Relaxed structures from a DFT study of the aqueous equilibrium [TeF5(H2O)]⁻ + F⁻ ⇌ [TeF6]²⁻ + H2O

They can include metastable forms and fragments. Learned potentials proposed many of the starting structures.

A dissolved species (6 F and 1 Te atoms, charge -2, singlet), relaxed in B3LYP-D4 in a continuum of water:
7
pbc="F F F"
Te -0.002 0.003 -0.001
F 0.237 1.545 1.437
F 0.737 1.286 -1.52
F -1.982 0.658 -0.396
F -0.728 -1.288 1.515
F 1.968 -0.658 0.393
F -0.229 -1.547 -1.428

A dissolved species with 12 outer waters (6 F, 24 H, 12 O and 1 Te atoms, charge -2, singlet), relaxed in B3LYP-D4 in a continuum of water:
43
pbc="F F F"
Te -0.256 -0.892 0.579
F -0.533 0.605 2.109
F 0.391 -0.135 -1.668
F -2.095 -0.413 -0.074
F -1.265 -1.924 1.908
F 1.365 -1.896 1.526
F -0.469 -2.604 -0.482
O 0.243 -0.119 4.675
H -0.11 0.127 3.795
H 0.591 -1.033 4.548
O 1.267 -2.639 4.104
H 2.174 -2.74 4.431
H 1.362 -2.44 3.145
O 0.119 2.535 -1.456
H 0.142 1.557 -1.569
H 0.966 2.724 -0.986
O 2.559 2.747 -0.118
H 2.8 1.838 -0.406
H 2.217 2.649 0.804
O 0.221 3.649 -3.956
H 0.212 3.235 -3.055
H 1.019 3.299 -4.378
O 2.977 0.15 -1.09
H 3.517 0.131 -1.894
H 2.049 0.003 -1.397
O -0.737 -0.964 -3.883
H -0.286 -0.673 -3.048
H -0.217 -1.718 -4.2
O 2.458 1.485 4.673
H 2.414 2.085 5.433
H 1.667 0.892 4.767
O 1.368 2.578 2.345
H 0.654 1.919 2.22
H 1.837 2.268 3.154
O -3.313 -1.733 -3.245
H -3.211 -2.422 -2.549
H -2.389 -1.475 -3.478
O -2.925 -3.62 -1.219
H -2.038 -3.336 -0.918
H -2.795 -4.517 -1.563
O -4.572 0.46 -2.184
H -5.258 0.691 -2.827
H -4.122 -0.333 -2.573
